Relaxed structures from a DFT study of Ir(acac) adsorbed on Ir(111)

They can include metastable forms and reference structures, such as a clean host or a free molecule. Learned potentials proposed many of the starting structures, and made any amorphous part.

A slab (C5H7Ir97O2), relaxed in rev-vdW-DF2 with the first 64 atoms held:
111
Lattice="10.9144 0 0 -5.4572 9.4522 0 0 0 30" pbc="T T F"
Ir 1.364 0.788 6
Ir 4.093 0.788 6
Ir 6.822 0.788 6
Ir 9.55 0.788 6
Ir 0 3.151 6
Ir 2.729 3.151 6
Ir 5.457 3.151 6
Ir 8.186 3.151 6
Ir -1.364 5.514 6
Ir 1.364 5.514 6
Ir 4.093 5.514 6
Ir 6.822 5.514 6
Ir -2.729 7.877 6
Ir 0 7.877 6
Ir 2.729 7.877 6
Ir 5.457 7.877 6
Ir 0 0 8.228
Ir 2.729 0 8.228
Ir 5.457 0 8.228
Ir 8.186 0 8.228
Ir -1.364 2.363 8.228
Ir 1.364 2.363 8.228
Ir 4.093 2.363 8.228
Ir 6.822 2.363 8.228
Ir -2.729 4.726 8.228
Ir 0 4.726 8.228
Ir 2.729 4.726 8.228
Ir 5.457 4.726 8.228
Ir -4.093 7.089 8.228
Ir -1.364 7.089 8.228
Ir 1.364 7.089 8.228
Ir 4.093 7.089 8.228
Ir 0 1.575 10.456
Ir 2.729 1.575 10.456
Ir 5.457 1.575 10.456
Ir 8.186 1.575 10.456
Ir -1.364 3.938 10.456
Ir 1.364 3.938 10.456
Ir 4.093 3.938 10.456
Ir 6.822 3.938 10.456
Ir -2.729 6.301 10.456
Ir 0 6.301 10.456
Ir 2.729 6.301 10.456
Ir 5.457 6.301 10.456
Ir -4.093 8.665 10.456
Ir -1.364 8.665 10.456
Ir 1.364 8.665 10.456
Ir 4.093 8.665 10.456
Ir 1.364 0.788 12.684
Ir 4.093 0.788 12.684
Ir 6.822 0.788 12.684
Ir 9.55 0.788 12.684
Ir 0 3.151 12.684
Ir 2.729 3.151 12.684
Ir 5.457 3.151 12.684
Ir 8.186 3.151 12.684
Ir -1.364 5.514 12.684
Ir 1.364 5.514 12.684
Ir 4.093 5.514 12.684
Ir 6.822 5.514 12.684
Ir -2.729 7.877 12.684
Ir 0 7.877 12.684
Ir 2.729 7.877 12.684
Ir 5.457 7.877 12.684
Ir 0.014 0.001 14.905
Ir 2.729 0.002 14.899
Ir 4.087 2.347 14.918
Ir -1.359 2.36 14.895
Ir 1.37 2.35 14.907
Ir 6.819 2.356 14.894
Ir -2.725 4.733 14.894
Ir 0.003 4.725 14.902
Ir 2.733 4.723 14.895
Ir 5.46 4.725 14.898
Ir -4.085 7.107 14.924
Ir -1.359 7.105 14.917
Ir 1.372 7.085 14.896
Ir 4.098 7.086 14.895
Ir -0.009 9.445 14.912
Ir 2.731 9.449 14.904
Ir -0.018 1.587 17.081
Ir 5.496 1.585 17.082
Ir 8.197 1.572 17.085
Ir -1.356 3.928 17.084
Ir 1.379 3.937 17.081
Ir 4.107 3.937 17.085
Ir 6.834 3.928 17.082
Ir -2.716 6.258 17.08
Ir 0.022 6.279 17.085
Ir 2.742 6.293 17.086
Ir 5.461 6.287 17.084
Ir -1.27 8.605 17.145
Ir 1.393 8.656 17.084
Ir 4.099 8.653 17.081
Ir 2.741 1.664 17.152
Ir -4.154 8.607 17.151
Ir -2.662 9.371 18.998
O -2.953 7.939 20.425
O 3.169 1.212 20.518
C -2.81 8.018 21.698
C 3.237 0.969 21.787
H -2.368 5.959 22.046
H 6.837 6.377 22.209
H 4.585 2.55 22.273
H 2.877 2.977 22.418
C -3.057 6.728 22.427
C -2.456 9.186 22.391
C 3.606 2.174 22.605
H -2.928 6.834 23.51
H -2.365 9.126 23.474
H 3.642 1.95 23.677

A slab (C5H7Ir97O2), relaxed in rev-vdW-DF2 with the first 64 atoms held:
111
Lattice="10.9144 0 0 -5.4572 9.4522 0 0 0 30" pbc="T T F"
Ir 1.364 0.788 6
Ir 4.093 0.788 6
Ir 6.822 0.788 6
Ir 9.55 0.788 6
Ir 0 3.151 6
Ir 2.729 3.151 6
Ir 5.457 3.151 6
Ir 8.186 3.151 6
Ir -1.364 5.514 6
Ir 1.364 5.514 6
Ir 4.093 5.514 6
Ir 6.822 5.514 6
Ir -2.729 7.877 6
Ir 0 7.877 6
Ir 2.729 7.877 6
Ir 5.457 7.877 6
Ir 0 0 8.228
Ir 2.729 0 8.228
Ir 5.457 0 8.228
Ir 8.186 0 8.228
Ir -1.364 2.363 8.228
Ir 1.364 2.363 8.228
Ir 4.093 2.363 8.228
Ir 6.822 2.363 8.228
Ir -2.729 4.726 8.228
Ir 0 4.726 8.228
Ir 2.729 4.726 8.228
Ir 5.457 4.726 8.228
Ir -4.093 7.089 8.228
Ir -1.364 7.089 8.228
Ir 1.364 7.089 8.228
Ir 4.093 7.089 8.228
Ir 0 1.575 10.456
Ir 2.729 1.575 10.456
Ir 5.457 1.575 10.456
Ir 8.186 1.575 10.456
Ir -1.364 3.938 10.456
Ir 1.364 3.938 10.456
Ir 4.093 3.938 10.456
Ir 6.822 3.938 10.456
Ir -2.729 6.301 10.456
Ir 0 6.301 10.456
Ir 2.729 6.301 10.456
Ir 5.457 6.301 10.456
Ir -4.093 8.665 10.456
Ir -1.364 8.665 10.456
Ir 1.364 8.665 10.456
Ir 4.093 8.665 10.456
Ir 1.364 0.788 12.684
Ir 4.093 0.788 12.684
Ir 6.822 0.788 12.684
Ir 9.55 0.788 12.684
Ir 0 3.151 12.684
Ir 2.729 3.151 12.684
Ir 5.457 3.151 12.684
Ir 8.186 3.151 12.684
Ir -1.364 5.514 12.684
Ir 1.364 5.514 12.684
Ir 4.093 5.514 12.684
Ir 6.822 5.514 12.684
Ir -2.729 7.877 12.684
Ir 0 7.877 12.684
Ir 2.729 7.877 12.684
Ir 5.457 7.877 12.684
Ir -1.36 2.365 14.887
Ir 1.373 2.364 14.899
Ir 4.112 2.351 14.92
Ir 6.83 2.356 14.888
Ir -2.72 4.734 14.914
Ir 0.005 4.749 14.911
Ir 2.728 4.726 14.903
Ir 5.465 4.721 14.893
Ir -4.074 7.076 14.925
Ir -1.351 7.091 14.945
Ir 1.355 7.092 14.925
Ir 4.095 7.084 14.895
Ir -5.453 9.448 14.895
Ir -2.714 9.446 14.907
Ir 0.004 9.449 14.883
Ir 2.719 9.443 14.905
Ir 0.007 1.57 17.08
Ir 2.719 1.591 17.087
Ir 8.225 1.576 17.076
Ir -1.345 3.898 17.062
Ir 1.379 3.922 17.082
Ir 4.104 3.944 17.088
Ir 6.817 3.913 17.073
Ir -2.727 6.292 17.146
Ir 2.751 6.287 17.08
Ir 5.453 6.288 17.077
Ir -4.112 8.674 17.073
Ir -1.441 8.652 17.102
Ir 1.432 8.659 17.098
Ir 4.108 8.66 17.074
Ir 5.477 1.631 17.162
Ir 0.022 6.269 17.224
Ir -0.155 9.353 19.032
O -2.58 6.161 19.254
C -0.146 6.342 19.367
H 0.472 5.492 19.719
H 2.503 7.045 19.718
C -1.523 6.104 19.914
C 0.44 7.604 20.022
C 1.867 7.502 20.494
H 2.276 8.489 20.749
O -0.389 8.398 20.755
H -1.46 4.614 21.401
C -1.655 5.701 21.35
H 1.905 6.861 21.392
H -2.673 5.888 21.712
H -0.918 6.208 21.984

A slab (C5H7Ir97O2), relaxed in rev-vdW-DF2 with the first 64 atoms held:
111
Lattice="10.9144 0 0 -5.4572 9.4522 0 0 0 30" pbc="T T F"
Ir 1.364 0.788 6
Ir 4.093 0.788 6
Ir 6.822 0.788 6
Ir 9.55 0.788 6
Ir 0 3.151 6
Ir 2.729 3.151 6
Ir 5.457 3.151 6
Ir 8.186 3.151 6
Ir -1.364 5.514 6
Ir 1.364 5.514 6
Ir 4.093 5.514 6
Ir 6.822 5.514 6
Ir -2.729 7.877 6
Ir 0 7.877 6
Ir 2.729 7.877 6
Ir 5.457 7.877 6
Ir 0 0 8.228
Ir 2.729 0 8.228
Ir 5.457 0 8.228
Ir 8.186 0 8.228
Ir -1.364 2.363 8.228
Ir 1.364 2.363 8.228
Ir 4.093 2.363 8.228
Ir 6.822 2.363 8.228
Ir -2.729 4.726 8.228
Ir 0 4.726 8.228
Ir 2.729 4.726 8.228
Ir 5.457 4.726 8.228
Ir -4.093 7.089 8.228
Ir -1.364 7.089 8.228
Ir 1.364 7.089 8.228
Ir 4.093 7.089 8.228
Ir 0 1.575 10.456
Ir 2.729 1.575 10.456
Ir 5.457 1.575 10.456
Ir 8.186 1.575 10.456
Ir -1.364 3.938 10.456
Ir 1.364 3.938 10.456
Ir 4.093 3.938 10.456
Ir 6.822 3.938 10.456
Ir -2.729 6.301 10.456
Ir 0 6.301 10.456
Ir 2.729 6.301 10.456
Ir 5.457 6.301 10.456
Ir -4.093 8.665 10.456
Ir -1.364 8.665 10.456
Ir 1.364 8.665 10.456
Ir 4.093 8.665 10.456
Ir 1.364 0.788 12.684
Ir 4.093 0.788 12.684
Ir 6.822 0.788 12.684
Ir 9.55 0.788 12.684
Ir 0 3.151 12.684
Ir 2.729 3.151 12.684
Ir 5.457 3.151 12.684
Ir 8.186 3.151 12.684
Ir -1.364 5.514 12.684
Ir 1.364 5.514 12.684
Ir 4.093 5.514 12.684
Ir 6.822 5.514 12.684
Ir -2.729 7.877 12.684
Ir 0 7.877 12.684
Ir 2.729 7.877 12.684
Ir 5.457 7.877 12.684
Ir 0.003 0.004 14.92
Ir 8.194 0.008 14.925
Ir -1.36 2.359 14.898
Ir 1.36 2.358 14.901
Ir 4.095 2.365 14.895
Ir 6.835 2.362 14.902
Ir -2.713 4.713 14.918
Ir -0.01 4.71 14.923
Ir 2.727 4.727 14.89
Ir 5.464 4.727 14.894
Ir -4.09 7.087 14.903
Ir -1.36 7.08 14.893
Ir 1.365 7.088 14.898
Ir 4.096 7.119 14.934
Ir -2.719 9.447 14.889
Ir 0.003 9.448 14.89
Ir 0.126 1.532 17.107
Ir 8.086 1.542 17.111
Ir 2.76 1.57 17.077
Ir 5.45 1.567 17.076
Ir 1.407 3.942 17.083
Ir 4.099 3.939 17.08
Ir 6.797 3.947 17.08
Ir -2.714 6.297 17.087
Ir 0.009 6.292 17.085
Ir 2.725 6.285 17.078
Ir 5.476 6.282 17.083
Ir -4.05 8.643 17.077
Ir 1.345 8.648 17.079
Ir -1.351 8.652 17.081
Ir -1.357 4.01 17.195
Ir 4.107 8.635 17.161
Ir 9.571 2.234 18.937
O 4.114 9.246 19.282
H 3.251 6.775 19.896
H 5.012 6.783 19.876
C 4.136 7.154 20.438
C 4.13 8.646 20.415
O 9.574 2.236 20.919
H 4.15 6.754 21.458
C 4.144 9.373 21.63
C 9.597 1.3 21.826
H 4.162 8.77 22.536
C 9.619 1.857 23.222
H -0.413 2.502 23.343
H 8.733 2.491 23.375
H 9.637 1.068 23.982

A slab (C5H7Ir97O2), relaxed in rev-vdW-DF2 with the first 64 atoms held:
111
Lattice="10.9144 0 0 -5.4572 9.4522 0 0 0 30" pbc="T T F"
Ir 1.364 0.788 6
Ir 4.093 0.788 6
Ir 6.822 0.788 6
Ir 9.55 0.788 6
Ir 0 3.151 6
Ir 2.729 3.151 6
Ir 5.457 3.151 6
Ir 8.186 3.151 6
Ir -1.364 5.514 6
Ir 1.364 5.514 6
Ir 4.093 5.514 6
Ir 6.822 5.514 6
Ir -2.729 7.877 6
Ir 0 7.877 6
Ir 2.729 7.877 6
Ir 5.457 7.877 6
Ir 0 0 8.228
Ir 2.729 0 8.228
Ir 5.457 0 8.228
Ir 8.186 0 8.228
Ir -1.364 2.363 8.228
Ir 1.364 2.363 8.228
Ir 4.093 2.363 8.228
Ir 6.822 2.363 8.228
Ir -2.729 4.726 8.228
Ir 0 4.726 8.228
Ir 2.729 4.726 8.228
Ir 5.457 4.726 8.228
Ir -4.093 7.089 8.228
Ir -1.364 7.089 8.228
Ir 1.364 7.089 8.228
Ir 4.093 7.089 8.228
Ir 0 1.575 10.456
Ir 2.729 1.575 10.456
Ir 5.457 1.575 10.456
Ir 8.186 1.575 10.456
Ir -1.364 3.938 10.456
Ir 1.364 3.938 10.456
Ir 4.093 3.938 10.456
Ir 6.822 3.938 10.456
Ir -2.729 6.301 10.456
Ir 0 6.301 10.456
Ir 2.729 6.301 10.456
Ir 5.457 6.301 10.456
Ir -4.093 8.665 10.456
Ir -1.364 8.665 10.456
Ir 1.364 8.665 10.456
Ir 4.093 8.665 10.456
Ir 1.364 0.788 12.684
Ir 4.093 0.788 12.684
Ir 6.822 0.788 12.684
Ir 9.55 0.788 12.684
Ir 0 3.151 12.684
Ir 2.729 3.151 12.684
Ir 5.457 3.151 12.684
Ir 8.186 3.151 12.684
Ir -1.364 5.514 12.684
Ir 1.364 5.514 12.684
Ir 4.093 5.514 12.684
Ir 6.822 5.514 12.684
Ir -2.729 7.877 12.684
Ir 0 7.877 12.684
Ir 2.729 7.877 12.684
Ir 5.457 7.877 12.684
Ir 2.732 -0.001 14.9
Ir 5.466 0.009 14.924
Ir 8.187 -0.001 14.882
Ir 4.117 2.349 14.922
Ir 1.366 2.355 14.898
Ir 6.818 2.351 14.924
Ir 9.547 2.35 14.913
Ir -2.727 4.723 14.894
Ir 0.004 4.724 14.891
Ir 2.737 4.728 14.898
Ir 5.459 4.723 14.9
Ir -4.09 7.088 14.896
Ir -1.36 7.089 14.894
Ir 1.374 7.098 14.913
Ir 4.098 7.104 14.913
Ir 5.447 9.44 14.913
Ir 0.041 1.588 17.083
Ir 2.73 1.57 17.082
Ir 8.223 1.627 17.084
Ir -1.347 3.944 17.076
Ir 1.375 3.932 17.083
Ir 4.098 3.94 17.082
Ir 6.84 3.958 17.071
Ir -2.716 6.294 17.09
Ir 0.004 6.284 17.076
Ir 2.738 6.259 17.083
Ir 5.474 6.292 17.09
Ir -1.372 8.639 17.071
Ir 1.338 8.606 17.083
Ir -4.077 8.654 17.09
Ir 5.448 1.581 17.241
Ir 4.165 8.623 17.206
Ir 8.127 0.034 19.019
C 5.477 1.561 19.526
H 4.543 2.099 19.724
H 5.753 4.235 19.989
H -2.156 9.434 19.988
C 5.433 0.191 20.061
C 6.64 2.285 20.062
O 7.783 1.753 20.18
O 1.01 8.921 20.179
C 6.454 3.663 20.616
C -1.31 9.113 20.614
H 7.416 4.185 20.68
H -1.279 8.018 20.675
H 3.996 0.076 21.626
H 6.016 3.585 21.627

A slab (C5H7Ir97O2), relaxed in rev-vdW-DF2 with the first 64 atoms held:
111
Lattice="10.9144 0 0 -5.4572 9.4522 0 0 0 30" pbc="T T F"
Ir 1.364 0.788 6
Ir 4.093 0.788 6
Ir 6.822 0.788 6
Ir 9.55 0.788 6
Ir 0 3.151 6
Ir 2.729 3.151 6
Ir 5.457 3.151 6
Ir 8.186 3.151 6
Ir -1.364 5.514 6
Ir 1.364 5.514 6
Ir 4.093 5.514 6
Ir 6.822 5.514 6
Ir -2.729 7.877 6
Ir 0 7.877 6
Ir 2.729 7.877 6
Ir 5.457 7.877 6
Ir 0 0 8.228
Ir 2.729 0 8.228
Ir 5.457 0 8.228
Ir 8.186 0 8.228
Ir -1.364 2.363 8.228
Ir 1.364 2.363 8.228
Ir 4.093 2.363 8.228
Ir 6.822 2.363 8.228
Ir -2.729 4.726 8.228
Ir 0 4.726 8.228
Ir 2.729 4.726 8.228
Ir 5.457 4.726 8.228
Ir -4.093 7.089 8.228
Ir -1.364 7.089 8.228
Ir 1.364 7.089 8.228
Ir 4.093 7.089 8.228
Ir 0 1.575 10.456
Ir 2.729 1.575 10.456
Ir 5.457 1.575 10.456
Ir 8.186 1.575 10.456
Ir -1.364 3.938 10.456
Ir 1.364 3.938 10.456
Ir 4.093 3.938 10.456
Ir 6.822 3.938 10.456
Ir -2.729 6.301 10.456
Ir 0 6.301 10.456
Ir 2.729 6.301 10.456
Ir 5.457 6.301 10.456
Ir -4.093 8.665 10.456
Ir -1.364 8.665 10.456
Ir 1.364 8.665 10.456
Ir 4.093 8.665 10.456
Ir 1.364 0.788 12.684
Ir 4.093 0.788 12.684
Ir 6.822 0.788 12.684
Ir 9.55 0.788 12.684
Ir 0 3.151 12.684
Ir 2.729 3.151 12.684
Ir 5.457 3.151 12.684
Ir 8.186 3.151 12.684
Ir -1.364 5.514 12.684
Ir 1.364 5.514 12.684
Ir 4.093 5.514 12.684
Ir 6.822 5.514 12.684
Ir -2.729 7.877 12.684
Ir 0 7.877 12.684
Ir 2.729 7.877 12.684
Ir 5.457 7.877 12.684
Ir 0.013 0.002 14.905
Ir 2.729 0.001 14.899
Ir 4.085 2.347 14.92
Ir -1.36 2.36 14.895
Ir 1.369 2.35 14.905
Ir 6.818 2.356 14.894
Ir -2.724 4.733 14.894
Ir 0.003 4.725 14.903
Ir 2.733 4.723 14.895
Ir 5.46 4.724 14.898
Ir -4.085 7.106 14.922
Ir -1.36 7.104 14.916
Ir 1.372 7.085 14.896
Ir 4.098 7.086 14.895
Ir -0.01 9.443 14.915
Ir 2.73 9.45 14.903
Ir -0.018 1.586 17.081
Ir 5.497 1.586 17.082
Ir 8.198 1.572 17.084
Ir -1.356 3.928 17.084
Ir 1.379 3.937 17.081
Ir 4.107 3.939 17.085
Ir 6.835 3.93 17.082
Ir -2.717 6.26 17.081
Ir 0.022 6.279 17.085
Ir 2.742 6.294 17.086
Ir 5.462 6.287 17.085
Ir -4.158 8.606 17.149
Ir -1.27 8.608 17.146
Ir 1.394 8.656 17.085
Ir 4.1 8.653 17.081
Ir 2.745 1.662 17.151
Ir -2.648 9.387 18.998
O 3.427 1.17 20.492
O -3.222 8.082 20.455
C -3.081 8.175 21.731
C 3.433 0.96 21.766
H -3.079 6.079 22.137
H 5.062 2.257 22.232
H 3.47 3.016 22.342
H 6.249 6.848 22.266
C -2.512 9.266 22.399
C -3.597 6.984 22.489
C 4.025 2.091 22.559
H -2.452 9.222 23.486
H 4.006 1.894 23.636
H -3.457 7.091 23.57
